Relaxed crystal structures

La2Bi4O9 (C2), relaxed in HSE06:
{"group": "C2", "cell": {"a": 18.249, "b": 4.047, "c": 6.906, "beta": 97.02}, "sites": [["La", "4c", 0.2438, 0, 0.7521], ["Bi", "4c", 0.0778, 0.5356, 0.879], ["Bi", "4c", 0.0873, 0.9944, 0.3518], ["O", "2a", 0, 0.9176, 0], ["O", "4c", 0.1034, 0.9343, 0.681], ["O", "4c", 0.1072, 0.5149, 0.214], ["O", "4c", 0.196, 0.5001, 0.9124], ["O", "4c", 0.202, 0.0091, 0.3883]]}

Li3LaBi2 (P-3m1), relaxed in HSE06:
{"group": "P-3m1", "cell": {"a": 4.715, "c": 7.56}, "sites": [["Li", "1a", 0, 0, 0], ["Li", "2d", "1/3", "2/3", 0.1429], ["La", "1b", 0, 0, 0.5], ["Bi", "2d", "1/3", "2/3", 0.7571]]}

LaBi2O4I (P4/mmm), relaxed in HSE06:
{"group": "P4/mmm", "cell": {"a": 3.992, "c": 9.794}, "sites": [["La", "1a", 0, 0, 0], ["Bi", "2h", 0.5, 0.5, 0.2599], ["O", "4i", 0, 0.5, 0.1536], ["I", "1b", 0, 0, 0.5]]}

LaBi2O4Cl (P4/mmm), relaxed in HSE06:
{"group": "P4/mmm", "cell": {"a": 3.942, "c": 9.187}, "sites": [["La", "1a", 0, 0, 0], ["Bi", "2h", 0.5, 0.5, 0.2805], ["O", "4i", 0, 0.5, 0.1652], ["Cl", "1b", 0, 0, 0.5]]}

La2Bi2Ti3O12 (I4/mmm), relaxed in HSE06:
{"group": "I4/mmm", "cell": {"a": 3.81, "c": 32.938}, "sites": [["La", "4e", 0, 0, 0.4343], ["Bi", "4e", 0, 0, 0.2881], ["Ti", "2a", 0, 0, 0], ["Ti", "4e", 0, 0, 0.1288], ["O", "4c", 0, 0.5, 0], ["O", "4d", 0, 0.5, 0.25], ["O", "4e", 0, 0, 0.0585], ["O", "4e", 0, 0, 0.1822], ["O", "8g", 0, 0.5, 0.116]]}

Ba2YBiO6 (C2/m), relaxed in HSE06:
{"group": "C2/m", "cell": {"a": 10.47, "b": 6.05, "c": 6.078, "beta": 125.36}, "sites": [["Ba", "4i", 0.2493, 0, 0.7461], ["Y", "2a", 0, 0, 0], ["Bi", "2d", 0, 0.5, 0.5], ["O", "4i", 0.2587, 0, 0.2048], ["O", "8j", 0.0286, 0.2573, 0.2877]]}
